Relaxed structures from a DFT study of interstitial Cu at the 90° Shockley partial in Si (Fd-3m)

They can include metastable forms and reference structures, such as a clean host or a free molecule. Learned potentials proposed many of the starting structures, and made any amorphous part.

The defect in the dipole's cell (CuSi576, net moment 1 μB), relaxed in r2SCAN:
577
Lattice="18.8433 -18.9121 -0.0004 21.0148 18.9121 -0.0003 0 0 15.3992" pbc="T T T"
Si 16.462 -12.988 0.044
Si 23.085 -12.992 0.044
Si 18.676 -12.201 0.038
Si 25.257 -12.158 0.036
Si 11.936 -9.84 0.031
Si 14.175 -9.043 -0.002
Si 9.706 -5.788 0.046
Si 30.646 3.46 0.01
Si 30.736 5.848 0.044
Si 32.978 6.675 0.047
Si 26.254 9.057 0.001
Si 28.493 9.858 0.032
Si 15.169 12.174 0.035
Si 21.755 12.211 0.039
Si 17.346 12.996 0.042
Si 23.97 12.999 0.048
Si 21.012 -16.152 0.1
Si 16.562 -15.349 0.084
Si 7.475 -6.655 0.051
Si 9.696 -3.371 0.067
Si 31.778 -2.914 0.11
Si 5.069 -2.748 0.108
Si 35.362 2.761 0.097
Si 8.649 2.898 0.128
Si 4.344 3.568 0.1
Si 17.252 15.346 0.097
Si 23.873 15.358 0.091
Si 19.426 16.163 0.097
Si 37.963 -0.39 0.181
Si 2.488 0.404 0.189
Si 35.708 0.407 0.241
Cu 31.737 1.44 0.194
Si 4.744 -0.392 0.259
Si 9.092 0.62 0.532
Si 31.206 -0.712 0.636
Si 11.36 0.629 1.423
Si 28.971 -0.651 1.525
Si 15.741 -0.395 1.69
Si 24.658 0.403 1.71
Si 26.353 -5.944 1.849
Si 26.396 -3.613 1.813
Si 13.148 -3.473 1.823
Si 19.896 -3.54 1.828
Si 28.601 -2.934 1.805
Si 15.447 -2.74 1.818
Si 22.131 -2.735 1.82
Si 22.4 -0.385 1.763
Si 18.002 0.396 1.754
Si 18.281 2.745 1.815
Si 24.954 2.748 1.829
Si 11.776 2.911 1.783
Si 27.249 3.486 1.836
Si 13.99 3.598 1.801
Si 20.517 3.55 1.829
Si 14.053 5.936 1.842
Si 15.301 -9.831 1.928
Si 21.943 -9.849 1.918
Si 28.52 -9.796 1.866
Si 17.531 -9.05 1.917
Si 24.137 -9.046 1.908
Si 30.736 -6.785 1.865
Si 17.56 -6.688 1.875
Si 24.151 -6.706 1.868
Si 13.085 -5.853 1.878
Si 19.792 -5.898 1.867
Si 20.628 5.909 1.867
Si 27.332 5.864 1.883
Si 16.258 6.706 1.864
Si 22.862 6.7 1.878
Si 9.687 6.8 1.86
Si 16.281 9.05 1.905
Si 22.897 9.063 1.918
Si 11.904 9.811 1.867
Si 25.129 9.848 1.93
Si 18.478 9.853 1.917
Si 17.7 -16.143 2.019
Si 19.896 -15.35 2.016
Si 13.11 -12.998 1.986
Si 19.788 -12.995 1.97
Si 15.334 -12.199 1.965
Si 21.984 -12.202 1.962
Si 10.815 -9.025 1.959
Si 10.827 -6.62 1.959
Si 32.916 -5.978 1.966
Si 6.319 -5.886 1.982
Si 32.857 -3.645 2.036
Si 6.246 -3.514 2.019
Si 34.99 -2.761 2.025
Si 8.467 -2.649 2.029
Si 5.441 2.769 2.036
Si 34.23 3.55 2.029
Si 7.569 3.662 2.04
Si 7.509 5.993 1.968
Si 29.591 6.631 1.966
Si 29.61 9.037 1.959
Si 18.443 12.206 1.962
Si 25.107 12.218 1.967
Si 20.64 13.003 1.969
Si 20.538 15.359 2.015
Si 22.735 16.152 2.023
Si 1.419 -0.4 2.108
Si 39.027 0.41 2.103
Si 32.019 2.719 2.107
Si 34.624 -0.415 2.174
Si 5.81 0.422 2.208
Si 8.089 -0.311 2.391
Si 32.35 0.305 2.407
Si 12.374 -0.304 3.417
Si 27.987 0.301 3.483
Si 25.71 -0.4 3.623
Si 14.667 0.407 3.59
Si 29.639 -3.749 3.747
Si 16.549 -3.539 3.75
Si 18.809 -2.75 3.749
Si 25.408 -2.747 3.732
Si 12.025 -2.645 3.74
Si 19.074 -0.399 3.688
Si 21.327 0.409 3.694
Si 28.365 2.644 3.749
Si 14.996 2.75 3.718
Si 17.217 3.541 3.743
Si 10.775 3.759 3.733
Si 18.639 -9.841 3.847
Si 25.225 -9.825 3.838
Si 27.422 -9.05 3.794
Si 14.17 -9.048 3.849
Si 20.853 -9.049 3.838
Si 14.197 -6.667 3.808
Si 20.88 -6.691 3.798
Si 27.421 -6.731 3.777
Si 29.641 -6.053 3.78
Si 16.451 -5.902 3.795
Si 23.093 -5.89 3.789
Si 23.189 -3.533 3.752
Si 21.599 2.76 3.752
Si 23.859 3.548 3.758
Si 17.323 5.898 3.784
Si 23.967 5.911 3.798
Si 10.781 6.064 3.773
Si 12.999 6.741 3.772
Si 19.537 6.699 3.797
Si 26.222 6.678 3.813
Si 13.002 9.061 3.793
Si 19.571 9.058 3.837
Si 15.198 9.837 3.835
Si 21.786 9.851 3.847
Si 21.011 -16.152 3.95
Si 16.572 -15.347 3.942
Si 16.463 -12.988 3.898
Si 23.085 -12.992 3.894
Si 18.677 -12.201 3.889
Si 25.257 -12.159 3.887
Si 11.929 -9.849 3.883
Si 7.475 -6.655 3.901
Si 9.706 -5.787 3.896
Si 9.697 -3.371 3.917
Si 30.691 3.375 3.938
Si 30.716 5.795 3.899
Si 32.95 6.664 3.903
Si 26.254 9.058 3.851
Si 28.493 9.859 3.883
Si 15.168 12.171 3.885
Si 21.755 12.211 3.888
Si 17.342 13.003 3.891
Si 23.97 12.998 3.898
Si 17.243 15.355 3.944
Si 23.873 15.358 3.941
Si 19.42 16.162 3.946
Si 31.763 -2.869 3.965
Si 5.069 -2.748 3.957
Si 37.948 -0.393 4.029
Si 2.488 0.403 4.039
Si 35.379 2.761 3.964
Si 8.649 2.898 3.977
Si 4.343 3.568 3.95
Si 4.744 -0.392 4.108
Si 35.687 0.4 4.083
Si 31.298 -0.594 4.389
Si 9.094 0.62 4.38
Si 29.041 -0.616 5.32
Si 11.362 0.63 5.272
Si 15.74 -0.395 5.541
Si 28.637 -2.902 5.648
Si 22.395 -0.386 5.618
Si 18 0.396 5.606
Si 24.65 0.404 5.567
Si 11.776 2.912 5.633
Si 28.521 -9.797 5.716
Si 30.737 -6.787 5.714
Si 17.557 -6.692 5.725
Si 24.161 -6.695 5.718
Si 13.084 -5.854 5.728
Si 19.789 -5.901 5.718
Si 26.366 -5.927 5.698
Si 26.423 -3.589 5.663
Si 13.147 -3.473 5.673
Si 19.893 -3.542 5.68
Si 15.447 -2.741 5.668
Si 22.127 -2.736 5.673
Si 18.28 2.746 5.666
Si 24.961 2.749 5.677
Si 27.262 3.482 5.685
Si 13.99 3.598 5.651
Si 20.515 3.55 5.68
Si 14.053 5.936 5.692
Si 20.628 5.909 5.717
Si 27.334 5.862 5.733
Si 16.258 6.705 5.714
Si 22.862 6.701 5.728
Si 9.688 6.799 5.71
Si 11.904 9.809 5.716
Si 13.094 -13.017 5.831
Si 19.791 -12.993 5.82
Si 15.321 -12.209 5.815
Si 21.987 -12.198 5.813
Si 15.295 -9.838 5.778
Si 21.947 -9.844 5.768
Si 17.526 -9.055 5.767
Si 10.814 -9.025 5.809
Si 24.143 -9.038 5.758
Si 10.827 -6.62 5.809
Si 32.913 -5.974 5.812
Si 6.319 -5.886 5.831
Si 7.51 5.993 5.817
Si 29.593 6.629 5.812
Si 16.281 9.049 5.755
Si 29.609 9.034 5.808
Si 22.898 9.064 5.767
Si 25.129 9.848 5.78
Si 18.477 9.855 5.765
Si 18.442 12.209 5.809
Si 25.108 12.218 5.816
Si 20.64 13.003 5.818
Si 17.706 -16.142 5.874
Si 19.901 -15.348 5.868
Si 32.85 -3.641 5.875
Si 6.248 -3.514 5.868
Si 34.984 -2.756 5.876
Si 8.468 -2.649 5.878
Si 39.021 0.409 5.948
Si 31.958 2.654 5.879
Si 5.444 2.769 5.885
Si 34.18 3.524 5.866
Si 7.571 3.662 5.889
Si 20.536 15.359 5.863
Si 22.734 16.152 5.872
Si 1.416 -0.4 5.955
Si 34.62 -0.409 6.036
Si 5.814 0.422 6.055
Si 8.092 -0.311 6.239
Si 32.335 0.317 6.237
Si 12.373 -0.304 7.268
Si 28.033 0.313 7.305
Si 14.665 0.407 7.441
Si 19.073 -0.398 7.54
Si 25.74 -0.395 7.461
Si 21.326 0.409 7.547
Si 27.423 -9.048 7.643
Si 20.883 -6.69 7.647
Si 27.424 -6.729 7.626
Si 29.643 -6.051 7.627
Si 16.451 -5.901 7.645
Si 23.097 -5.886 7.639
Si 29.648 -3.747 7.594
Si 16.548 -3.539 7.6
Si 23.197 -3.53 7.6
Si 18.808 -2.75 7.601
Si 25.418 -2.74 7.579
Si 12.024 -2.645 7.589
Si 28.392 2.655 7.598
Si 14.994 2.75 7.568
Si 21.601 2.76 7.601
Si 17.215 3.541 7.594
Si 23.862 3.549 7.606
Si 10.774 3.759 7.584
Si 17.322 5.898 7.635
Si 23.967 5.911 7.648
Si 10.781 6.064 7.623
Si 12.999 6.742 7.622
Si 19.537 6.7 7.645
Si 13.002 9.062 7.643
Si 16.46 -12.989 7.745
Si 23.088 -12.991 7.743
Si 18.675 -12.201 7.738
Si 25.259 -12.157 7.736
Si 11.93 -9.849 7.732
Si 18.639 -9.841 7.696
Si 25.227 -9.823 7.687
Si 14.169 -9.048 7.699
Si 20.854 -9.048 7.687
Si 14.197 -6.667 7.658
Si 9.705 -5.787 7.746
Si 30.718 5.796 7.746
Si 26.223 6.676 7.663
Si 32.95 6.664 7.749
Si 19.571 9.058 7.684
Si 26.254 9.057 7.701
Si 15.198 9.839 7.683
Si 21.786 9.851 7.696
Si 28.493 9.859 7.731
Si 15.168 12.173 7.731
Si 21.756 12.211 7.736
Si 17.342 13.003 7.739
Si 23.971 12.998 7.746
Si 21.018 -16.151 7.798
Si 16.56 -15.349 7.786
Si 7.475 -6.655 7.75
Si 9.696 -3.371 7.767
Si 31.775 -2.882 7.818
Si 5.071 -2.748 7.805
Si 35.362 2.757 7.802
Si 8.649 2.898 7.827
Si 30.725 3.38 7.764
Si 4.349 3.569 7.799
Si 17.243 15.356 7.791
Si 23.875 15.357 7.788
Si 19.421 16.162 7.795
Si 37.954 -0.392 7.879
Si 2.497 0.405 7.881
Si 35.694 0.401 7.937
Si 4.749 -0.392 7.954
Si 31.332 -0.605 8.228
Si 9.092 0.62 8.231
Si 11.36 0.63 9.123
Si 29.066 -0.612 9.155
Si 15.739 -0.395 9.391
Si 24.672 0.404 9.411
Si 26.37 -5.922 9.547
Si 26.431 -3.584 9.51
Si 13.147 -3.473 9.523
Si 19.897 -3.54 9.529
Si 28.646 -2.896 9.494
Si 15.446 -2.74 9.518
Si 22.133 -2.734 9.521
Si 22.409 -0.385 9.463
Si 17.999 0.397 9.457
Si 18.279 2.746 9.515
Si 24.966 2.75 9.523
Si 11.776 2.911 9.483
Si 27.267 3.483 9.528
Si 13.99 3.598 9.502
Si 20.514 3.551 9.528
Si 14.053 5.936 9.542
Si 15.296 -9.837 9.627
Si 21.95 -9.842 9.617
Si 28.521 -9.796 9.566
Si 17.528 -9.053 9.616
Si 24.145 -9.035 9.607
Si 30.738 -6.784 9.563
Si 17.559 -6.69 9.575
Si 24.164 -6.692 9.568
Si 13.084 -5.853 9.578
Si 19.791 -5.899 9.567
Si 20.628 5.91 9.567
Si 27.337 5.863 9.583
Si 16.258 6.707 9.564
Si 22.861 6.701 9.577
Si 9.688 6.8 9.56
Si 16.281 9.051 9.604
Si 22.897 9.064 9.617
Si 11.904 9.812 9.566
Si 25.129 9.848 9.63
Si 18.478 9.853 9.614
Si 17.709 -16.14 9.714
Si 19.903 -15.346 9.713
Si 13.096 -13.016 9.677
Si 19.793 -12.991 9.667
Si 15.323 -12.208 9.664
Si 21.989 -12.196 9.661
Si 10.814 -9.024 9.657
Si 10.827 -6.619 9.659
Si 32.918 -5.979 9.662
Si 6.319 -5.886 9.681
Si 32.861 -3.648 9.725
Si 6.247 -3.514 9.719
Si 34.993 -2.759 9.727
Si 8.467 -2.648 9.728
Si 31.963 2.656 9.718
Si 5.443 2.769 9.736
Si 34.185 3.525 9.714
Si 7.571 3.662 9.74
Si 7.51 5.994 9.667
Si 29.595 6.633 9.656
Si 29.609 9.037 9.656
Si 18.445 12.206 9.655
Si 25.107 12.219 9.666
Si 20.642 13.002 9.666
Si 20.541 15.357 9.709
Si 22.738 16.151 9.719
Si 1.433 -0.399 9.797
Si 39.049 0.415 9.783
Si 34.635 -0.411 9.888
Si 5.811 0.422 9.906
Si 8.089 -0.311 10.09
Si 32.352 0.321 10.079
Si 12.372 -0.303 11.118
Si 28.054 0.305 11.16
Si 25.754 -0.396 11.311
Si 14.665 0.407 11.29
Si 29.648 -3.741 11.445
Si 16.549 -3.538 11.449
Si 23.201 -3.528 11.449
Si 18.809 -2.75 11.448
Si 25.424 -2.739 11.428
Si 12.024 -2.645 11.439
Si 19.077 -0.399 11.387
Si 21.332 0.409 11.392
Si 28.383 2.651 11.446
Si 14.995 2.751 11.418
Si 21.6 2.76 11.448
Si 17.216 3.542 11.443
Si 10.774 3.759 11.434
Si 18.642 -9.839 11.545
Si 25.227 -9.822 11.537
Si 14.17 -9.047 11.547
Si 20.856 -9.046 11.537
Si 27.423 -9.046 11.493
Si 14.197 -6.666 11.507
Si 20.885 -6.688 11.496
Si 27.425 -6.726 11.476
Si 29.643 -6.047 11.477
Si 16.451 -5.901 11.494
Si 23.099 -5.884 11.488
Si 23.859 3.548 11.45
Si 17.322 5.899 11.484
Si 23.968 5.911 11.497
Si 10.781 6.064 11.473
Si 12.999 6.743 11.472
Si 19.537 6.701 11.496
Si 26.223 6.677 11.511
Si 13.002 9.063 11.493
Si 19.571 9.059 11.535
Si 15.199 9.839 11.535
Si 21.786 9.852 11.547
Si 21.013 -16.151 11.648
Si 16.573 -15.344 11.631
Si 16.467 -12.985 11.592
Si 23.087 -12.99 11.593
Si 18.68 -12.198 11.586
Si 25.258 -12.156 11.586
Si 11.931 -9.847 11.58
Si 7.475 -6.654 11.6
Si 9.705 -5.787 11.596
Si 9.696 -3.371 11.617
Si 35.381 2.764 11.642
Si 30.71 3.386 11.588
Si 4.345 3.569 11.649
Si 30.72 5.801 11.589
Si 32.953 6.667 11.595
Si 26.254 9.058 11.55
Si 28.493 9.86 11.58
Si 15.17 12.173 11.583
Si 21.755 12.211 11.587
Si 17.348 12.995 11.586
Si 23.97 12.999 11.597
Si 17.258 15.344 11.633
Si 23.874 15.358 11.639
Si 19.432 16.16 11.641
Si 31.779 -2.882 11.658
Si 5.07 -2.748 11.656
Si 37.992 -0.391 11.709
Si 2.49 0.404 11.736
Si 8.649 2.898 11.677
Si 4.745 -0.391 11.807
Si 35.755 0.414 11.752
Si 31.319 -0.604 12.054
Si 9.091 0.62 12.081
Si 29.075 -0.597 13.037
Si 11.36 0.63 12.973
Si 15.741 -0.395 13.24
Si 28.65 -2.887 13.347
Si 22.409 -0.386 13.31
Si 18.001 0.397 13.304
Si 24.672 0.4 13.258
Si 11.776 2.911 13.333
Si 28.522 -9.795 13.415
Si 30.738 -6.781 13.413
Si 17.56 -6.688 13.424
Si 24.165 -6.69 13.418
Si 13.085 -5.853 13.427
Si 19.792 -5.898 13.416
Si 26.371 -5.919 13.397
Si 26.434 -3.579 13.362
Si 13.147 -3.472 13.372
Si 19.897 -3.54 13.377
Si 15.447 -2.74 13.368
Si 22.131 -2.735 13.369
Si 18.281 2.746 13.364
Si 24.955 2.746 13.368
Si 27.247 3.482 13.369
Si 13.99 3.598 13.351
Si 20.517 3.551 13.378
Si 14.053 5.937 13.392
Si 20.628 5.91 13.416
Si 27.334 5.862 13.433
Si 16.258 6.706 13.414
Si 22.862 6.701 13.427
Si 9.688 6.801 13.409
Si 11.905 9.814 13.416
Si 13.11 -13.005 13.521
Si 19.792 -12.992 13.518
Si 15.333 -12.201 13.511
Si 21.988 -12.196 13.511
Si 15.3 -9.832 13.476
Si 21.949 -9.842 13.467
Si 17.531 -9.05 13.465
Si 10.816 -9.024 13.506
Si 24.145 -9.035 13.457
Si 10.828 -6.619 13.509
Si 32.918 -5.973 13.514
Si 6.318 -5.886 13.531
Si 31.999 2.683 13.505
Si 7.51 5.994 13.517
Si 29.593 6.634 13.5
Si 29.609 9.039 13.506
Si 16.281 9.05 13.455
Si 22.897 9.064 13.467
Si 25.129 9.848 13.479
Si 18.478 9.853 13.466
Si 18.444 12.207 13.509
Si 25.107 12.219 13.517
Si 20.641 13.003 13.518
Si 17.704 -16.141 13.567
Si 19.899 -15.348 13.565
Si 32.869 -3.638 13.565
Si 6.246 -3.514 13.569
Si 35.016 -2.777 13.569
Si 8.467 -2.648 13.578
Si 39.031 0.411 13.647
Si 5.442 2.769 13.585
Si 34.208 3.54 13.553
Si 7.57 3.662 13.589
Si 20.539 15.359 13.563
Si 22.736 16.152 13.572
Si 1.421 -0.399 13.655
Si 34.744 -0.426 13.695
Si 32.505 0.286 13.793
Si 5.809 0.422 13.757
Si 8.088 -0.311 13.94
Si 12.373 -0.304 14.967
Si 28.041 0.309 15.027
Si 14.666 0.406 15.14
Si 19.077 -0.398 15.235
Si 25.742 -0.395 15.167
Si 21.331 0.409 15.239
Si 27.422 -9.05 15.342
Si 20.882 -6.69 15.346
Si 27.42 -6.731 15.326
Si 29.64 -6.053 15.328
Si 16.453 -5.899 15.344
Si 23.096 -5.887 15.337
Si 29.635 -3.748 15.299
Si 16.55 -3.537 15.299
Si 23.196 -3.53 15.297
Si 18.81 -2.749 15.298
Si 25.416 -2.74 15.278
Si 12.024 -2.646 15.289
Si 28.348 2.667 15.294
Si 14.996 2.75 15.268
Si 21.602 2.76 15.299
Si 17.217 3.541 15.293
Si 23.862 3.547 15.303
Si 10.774 3.76 15.283
Si 17.323 5.898 15.334
Si 23.967 5.91 15.347
Si 10.78 6.065 15.322
Si 12.999 6.743 15.321
Si 19.538 6.7 15.346
Si 13.002 9.063 15.342
Si 18.64 -9.841 15.396
Si 25.225 -9.825 15.387
Si 20.854 -9.048 15.386
Si 14.199 -6.663 15.357
Si 26.221 6.677 15.361
Si 19.571 9.058 15.386
Si 15.198 9.839 15.384
Si 21.786 9.851 15.397
